Relaxed surfaces of La3Ti2Ge2Si2N11 (Pba2)

Miller indices refer to the conventional cell with roughly a = 10.6 Å, b = 10.5 Å, c = 5.1 Å. A slab's termination, or an adsorbate's site, needn't be the most stable one. Unless it was free, the lattice is the bulk crystal's, which may come from another functional.

A (111) slab (12 Ge, 18 La, 66 N, 12 Si and 12 Ti atoms), relaxed in r2SCAN with the first 40 atoms held:
120
Lattice="11.6346 0 0 2.2209 11.4842 0 0 0 27.9023" pbc="T T F"
La 3.997 8.161 12.014
N 4.862 10.719 12.53
N 6.664 8.496 12.596
La 6.919 5.735 12.65
La 13.846 11.477 12.65
N 7.663 1.466 12.826
N 5.367 3.669 12.91
N 11.42 10.337 12.865
La 9.942 3.393 13.093
N 9.569 6.34 13.122
N 1.052 2.5 13.182
Ge 3.859 4.675 13.312
Ti 12.189 8.657 13.298
Si 6.006 9.835 13.518
N 4.492 6.356 13.629
N 2.338 9.087 13.657
Ge 8.566 0.233 13.876
Ti 6.594 2.658 13.892
N 11.889 5.041 14.249
N 7.182 10.783 14.249
N 10.074 1.214 14.336
N 7.908 3.934 14.387
Si 10.713 6.222 14.442
Si 1.212 3.68 14.469
La 8.704 8.464 14.638
La 3.015 1.269 14.663
N 2.909 4.015 14.747
N 4.996 9.037 14.7
N 11.371 7.81 14.79
N 7.045 6.631 15.083
Ti 5.261 7.187 15.152
Ge 3.295 9.616 15.158
N 3.201 11.438 15.151
N 9.837 11.12 15.339
Si 5.919 0.067 15.393
N 5.759 1.814 15.376
Ti 11.3 1.187 15.746
Ge 8.002 5.174 15.722
N 9.703 5.904 15.832
N 0.735 2.779 15.888
La 6.408 10.128 8.062
N 4.719 0.99 8.507
N 7.712 5.661 8.543
La 2.476 1.911 8.61
La 9.44 7.869 8.57
N 8.78 10.206 8.572
N 10.122 3.486 8.654
N 11.334 0.514 8.79
N 11.75 8.259 9.005
N 3.031 4.196 9.086
La 12.12 5.018 9.076
Ti 2.691 10.426 9.149
Ge 6.351 6.438 9.336
Si 6.012 0.187 9.355
N 6.584 8.204 9.467
N 4.503 10.858 9.457
Ge 10.749 2.049 9.631
Ti 8.868 4.507 9.581
N 7.179 1.163 10.049
N 2.579 6.951 10.044
N 0.673 2.89 10.197
Si 3.383 5.462 10.199
N 10.169 5.777 10.201
Si 12.916 8.033 10.24
La 5.249 3.056 10.392
N 5.137 5.711 10.446
La 10.99 10.401 10.369
N 7.218 10.852 10.617
N 1.97 9.645 10.684
N 3.223 1.757 11.031
N 9.307 8.466 10.97
Ti 7.516 9.015 10.976
Ge 5.508 11.424 10.976
N 9.817 1.457 11.14
N 8.005 3.671 11.115
Si 8.141 1.926 11.19
Ti 1.918 3.022 11.563
Ge 10.269 6.999 11.55
N 2.927 4.672 11.725
N 12.012 7.623 11.712
La 1.806 6.357 16.031
La 4.706 3.924 16.742
La 11.585 9.774 16.7
N 4.478 6.671 16.81
N 2.701 8.9 16.802
N 9.276 8.602 16.974
N 3.217 1.887 17.083
N 7.727 11.188 17.093
N 10.405 0.659 17.314
La 7.766 1.607 17.278
N 7.294 4.477 17.295
Ti 9.978 6.895 17.446
Ge 1.64 2.794 17.485
N 2.274 4.531 17.703
N 11.816 7.35 17.727
Si 3.789 7.927 17.775
Ti 4.387 0.903 18.147
Ge 8.665 9.892 18.108
N 9.412 3.042 18.449
N 10.202 10.804 18.647
Si 10.581 1.862 18.669
N 5.721 2.171 18.692
Si 8.487 4.418 18.68
N 9.027 6.051 18.734
N 0.657 2.092 18.814
La 6.662 6.695 18.809
N 4.811 8.763 18.796
N 2.75 7.036 18.926
La 3.06 11.079 18.885
Ge 12.828 7.935 19.019
Si 6.02 9.809 19.161
Ti 2.836 5.18 19.283
N 7.511 9.101 19.285
N 4.598 4.798 19.365
N 5.553 11.383 19.357
Ge 5.951 3.627 19.663
N 12.819 9.542 19.703
N 10.263 0.747 19.976
Ti 11.444 10.827 20.047
N 7.392 4.534 20.061

A (010) slab (4 Ge, 6 La, 22 N, 4 Si and 4 Ti atoms), relaxed in r2SCAN with the first 18 atoms held:
40
Lattice="5.0832 0 0 0 10.5347 0 0 0 25.8075" pbc="T T F"
N 4.181 8.023 11.018
Ti 2.289 8.206 11.028
N 1.652 1.791 11.22
Si 4.75 6.428 11.474
N 1.369 6.689 11.77
La 4.987 3.295 12.216
N 1.666 9.575 12.186
Ge 2.283 0.709 12.59
N 4.119 0.743 12.755
N 4.119 6.011 13.053
Ge 2.283 5.976 13.217
N 1.666 4.307 13.622
La 4.987 8.563 13.592
N 1.369 1.422 14.038
Si 4.75 1.16 14.334
N 1.652 7.059 14.588
N 4.181 2.756 14.789
Ti 2.289 2.939 14.78
N 4.249 9.416 7.984
Ge 2.575 9.778 8.303
La 4.798 7.334 8.543
N 1.849 0.797 8.619
N 1.5 3.936 8.777
N 1.7 8.424 9.205
Si 5.06 3.982 9.375
Ti 2.341 2.398 9.502
N 4.227 2.577 9.77
La 0.052 0.138 10.184
N 4.502 5.321 10.214
N 4.502 0.054 15.593
La 0.052 5.405 15.623
N 4.227 7.845 16.038
Ti 2.341 7.665 16.306
Si 5.06 9.25 16.433
N 1.7 3.157 16.602
N 1.5 9.203 17.03
N 1.849 6.064 17.188
La 4.798 2.067 17.264
Ge 2.575 4.51 17.504
N 4.249 4.149 17.824

A (110) slab (8 Ge, 12 La, 44 N, 8 Si and 8 Ti atoms), relaxed in r2SCAN with the first 36 atoms held:
80
Lattice="5.0832 0 0 0 14.8494 0 0 0 30.328" pbc="T T F"
N 1.369 1.684 12.437
Si 4.75 2.078 12.463
N 4.5 3.737 12.487
Si 4.75 5.396 12.51
N 1.369 5.79 12.536
La 4.987 8.404 12.509
N 4.5 11.162 12.487
La 4.987 13.92 12.465
N 4.181 1.267 13.91
N 4.119 6.213 13.925
Ti 2.289 1.13 14.033
Ge 2.283 6.305 14.065
Si 4.75 11.174 14.146
N 1.666 14.192 14.176
N 1.652 8.038 14.275
N 1.369 11.197 14.54
N 4.181 9.722 14.947
N 4.119 12.583 14.972
Ti 2.289 9.598 15.083
Ge 2.283 12.723 15.065
La 4.987 3.697 15.245
N 1.666 5.406 15.529
N 1.652 1.928 15.598
La 0.021 0 16.199
La 0.021 7.425 16.199
N 1.652 12.922 16.8
N 1.666 9.444 16.869
La 4.987 11.153 17.154
Ge 2.283 2.126 17.333
Ti 2.289 5.251 17.315
N 4.119 2.266 17.426
N 4.181 5.128 17.451
N 1.369 3.652 17.858
N 1.652 6.811 18.123
N 1.666 0.657 18.223
Si 4.75 3.675 18.252
La 0.303 11.179 7.953
N 1.62 9.294 8.117
N 1.657 13.06 8.17
La 0.197 -0.001 8.934
La 0.161 7.529 8.93
N 1.53 1.99 9.367
N 1.515 5.603 9.371
Ge 2.321 9.56 9.817
La 0.137 3.766 9.876
Ti 2.355 12.756 9.872
N 4.155 9.729 10.008
N 4.269 12.623 10.031
N 1.399 11.117 10.341
N 1.67 8.132 10.795
Si 4.783 11.152 10.829
N 1.682 14.277 10.757
Ge 2.272 1.212 10.852
Ti 2.282 6.32 10.906
N 4.11 1.267 11.044
N 4.186 6.218 11.071
Ge 2.256 8.542 18.331
N 4.092 8.621 18.436
Ti 2.278 13.718 18.352
N 4.167 13.635 18.45
N 4.452 11.135 19.61
Si 4.646 9.506 19.842
N 4.667 3.619 19.924
La 4.831 6.504 19.895
N 1.287 9.032 19.896
Si 4.675 12.754 19.911
La 4.91 0.952 19.966
N 1.289 13.18 20.004
N 3.895 8.679 21.175
N 4.019 13.637 21.255
Ge 2.303 13.933 21.278
Ti 2.137 8.527 21.483
Si 4.746 3.712 21.609
N 1.571 6.754 21.581
N 1.583 0.593 21.87
Ge 2.33 5.235 22.036
N 4.065 5.209 22.072
N 4.018 2.267 22.199
N 1.343 3.72 22.209
Ti 2.313 2.089 22.623

A (201) slab (12 Ge, 18 La, 66 N, 12 Si and 12 Ti atoms), relaxed in r2SCAN with the first 44 atoms held:
120
Lattice="10.4654 0 0 0 14.6402 0 0 0 26.6132" pbc="T T F"
N 1.899 6.593 11.478
N 3.334 13.914 11.478
N 6.715 7.132 11.585
N 8.983 14.452 11.585
Ge 8.162 5.985 11.747
Ge 7.536 13.305 11.747
La 7.161 2.178 11.831
La 8.537 9.498 11.831
N 9.533 7.201 12.045
N 6.165 14.521 12.045
N 2.467 3.665 12.06
N 2.765 10.985 12.06
Si 4.047 2.926 12.224
Si 1.186 10.246 12.224
N 5.233 3.935 12.85
Ti 0.741 7.145 12.876
N 0 11.255 12.85
Ti 4.492 14.465 12.876
N 7.998 4.734 13.092
N 7.7 12.055 13.092
N 0.932 1.094 13.215
N 4.3 8.414 13.215
Ti 9.725 0.265 13.3
N 3.751 1.556 13.268
La 0 3.516 13.285
Ti 5.973 7.585 13.3
N 1.482 8.876 13.268
La 5.233 10.836 13.285
N 8.567 1.682 13.802
Si 6.419 4.596 13.836
N 7.131 9.002 13.802
Si 9.279 11.916 13.836
Ge 2.303 1.434 14.42
N 0.731 5.964 14.365
Ge 2.93 8.755 14.42
N 4.502 13.284 14.365
N 5.964 6.139 14.534
N 9.734 13.459 14.534
La 3.305 5.016 14.57
La 1.928 12.336 14.57
N 1.899 3.064 15.135
N 3.334 10.384 15.135
N 6.715 3.602 15.242
N 8.983 10.922 15.242
N 8.687 3.497 7.894
N 7.107 10.808 7.908
N 5.828 2.997 8.141
Ge 8.244 9.486 8.211
N 9.904 10.16 8.178
Ge 7.483 2.26 8.296
La 7.097 5.368 8.313
N 2.131 8.665 8.593
La 9.017 12.451 8.634
N 2.482 7.361 8.667
N 2.827 0.327 8.81
Si 3.867 6.446 8.842
Si 1.54 13.921 8.88
Ti 1.127 10.171 9.044
Ti 4.233 3.02 9.051
N 5.375 7.07 9.079
N 10.454 14.526 9.142
N 8.005 7.959 9.175
N 7.692 0.785 9.293
N 1.556 12.243 9.323
N 3.627 4.835 9.368
Ti 6.053 11.067 9.52
Ti 9.691 3.76 9.561
N 0.788 4.699 9.645
La 0.126 7.119 9.665
N 4.464 12.001 9.665
La 5.108 14.308 9.665
Si 9.289 0.694 10.103
N 8.407 5.092 10.139
Si 6.456 7.956 10.075
N 7.326 12.369 10.176
N 5.981 9.519 10.602
N 4.513 2.249 10.668
N 9.748 2.252 10.702
Ge 2.214 4.926 10.744
Ge 2.975 12.24 10.707
N 0.641 9.525 10.754
La 1.892 1.274 11.041
La 3.327 8.579 11.019
Ge 8.175 2.476 15.396
Ge 7.524 9.801 15.408
N 6.124 10.933 15.645
N 2.559 0.173 15.717
N 9.563 3.612 15.67
La 8.417 5.953 15.719
N 2.692 7.45 15.707
La 7.25 13.184 15.704
Si 1.148 6.649 15.891
Si 4.065 13.945 15.918
N 5.277 0.242 16.623
N 7.965 1.071 16.571
Ti 0.722 3.502 16.616
N 10.374 7.482 16.631
Ti 4.475 10.863 16.574
N 7.803 8.498 16.674
N 0.982 12.387 16.849
N 4.146 4.496 16.903
N 1.484 5.291 16.928
La 10.306 0.036 16.982
Ti 9.783 11.487 17.033
N 3.741 12.633 16.974
Ti 6.024 4.121 17.062
Si 6.431 1.264 17.21
Si 9.397 8.676 17.192
La 3.406 2.006 17.443
La 5.484 7.502 17.418
N 8.748 12.929 17.441
N 6.943 5.626 17.483
N 1.094 2.128 17.744
N 4.209 9.59 17.827
Ge 3.013 5.53 17.855
N 5.869 2.515 18.101
La 2.093 8.782 18.111
N 10.099 9.87 18.067
Ge 2.326 12.242 18.125
N 3.452 6.922 18.779

A (120) slab (12 Ge, 18 La, 66 N, 12 Si and 12 Ti atoms), relaxed in r2SCAN with the first 40 atoms held:
120
Lattice="5.0832 0 0 0 23.5255 0 0 0 29.2489" pbc="T T F"
La 4.987 19.716 12.506
N 4.119 6.613 12.57
Ge 2.283 6.656 12.733
N 1.652 21.507 12.729
La 0.021 0 12.767
N 1.652 2.019 12.806
N 4.5 11.763 12.767
Ge 2.283 16.87 12.802
La 4.987 3.809 13.028
N 4.119 16.912 12.965
N 1.652 8.235 13.479
La 4.987 14.387 13.617
N 1.666 5.341 13.837
Si 4.75 11.251 14.346
N 1.369 16.875 14.416
Ge 2.283 1.66 14.515
N 4.181 21.601 14.539
Ti 2.289 21.77 14.466
N 4.119 1.763 14.647
N 4.181 9.62 14.648
Si 4.75 17.241 14.564
Ti 2.289 9.46 14.738
N 1.369 11.149 14.727
N 1.666 23.51 14.895
La 0.021 7.045 15.111
N 4.5 18.808 15.111
N 1.666 14.106 15.326
N 1.369 2.942 15.494
Ti 2.289 4.631 15.483
N 4.181 4.471 15.573
N 4.119 12.327 15.575
Ge 2.283 12.431 15.707
N 4.181 16.015 15.682
Si 4.75 20.375 15.657
Ti 2.289 15.846 15.755
N 1.369 20.741 15.805
Si 4.75 2.839 15.875
N 1.666 8.75 16.384
La 4.987 23.229 16.604
N 1.652 5.856 16.742
N 1.475 7.252 8.028
N 1.592 11.266 7.991
N 4.33 15.587 8.035
Ge 2.188 3.492 8.115
La 4.757 5.752 8.056
La 0.176 9.559 8.132
N 3.967 3.242 8.311
N 4.536 21.656 8.323
La 5.064 13.376 8.405
Ge 2.678 16.007 8.36
N 1.893 17.494 8.895
La 4.811 0.111 8.997
N 1.735 14.658 9.173
N 1.334 2.72 9.57
Ti 2.216 7.617 9.688
Ge 2.275 11.068 9.695
Si 4.813 20.728 9.691
N 4.13 7.366 9.809
Si 4.73 3.137 9.858
N 4.118 11.107 9.967
Ti 2.372 18.892 10.047
N 1.628 9.373 10.143
N 1.432 20.571 10.073
N 4.214 19.145 10.156
La 0.103 16.568 10.295
N 4.626 4.683 10.528
N 1.718 0.009 10.597
N 1.385 12.298 10.791
N 4.198 13.844 10.911
Ti 2.306 14.002 10.855
Ti 2.256 1.75 11.017
N 4.144 1.934 10.967
Si 4.768 6.269 11.014
N 4.181 21.807 11.029
Ge 2.334 21.851 11.032
N 1.36 6.686 11.14
Si 4.763 12.229 11.168
N 1.695 18.202 11.72
La 4.993 9.142 11.856
N 1.675 15.243 12.115
La 4.961 10.229 17.06
N 4.119 20.672 17.285
La 0.004 14.128 17.356
Ge 2.274 20.744 17.393
N 4.675 2.259 17.456
Ge 2.263 7.425 17.485
N 1.652 12.105 17.5
N 1.643 16.124 17.499
N 4.101 7.54 17.617
La 4.932 17.892 17.683
N 1.682 22.319 18.179
La 4.837 4.938 18.34
N 1.629 19.459 18.528
Si 4.794 1.732 19.075
N 1.318 7.424 19.132
N 4.181 0.106 19.174
Si 4.692 7.876 19.223
Ge 2.3 15.845 19.192
Ti 2.175 12.379 19.301
N 4.153 15.813 19.296
N 4.071 12.327 19.422
N 4.552 9.537 19.537
Ti 2.356 23.413 19.505
N 1.384 1.61 19.645
N 1.678 14.174 19.667
La 4.855 21.104 19.724
N 1.659 4.7 19.944
N 4.101 3.012 19.988
Ge 2.366 3.073 19.951
N 4.141 18.547 20.021
Si 4.942 11.018 20.078
N 3.929 6.711 20.245
N 1.418 17.104 20.247
Ti 2.29 18.845 20.157
Ti 2.167 6.405 20.457
Si 4.749 16.982 20.612
N 2.121 21.897 20.743
N 1.185 11.677 20.82
N 2.202 20.669 20.918
La 4.928 13.997 21.01
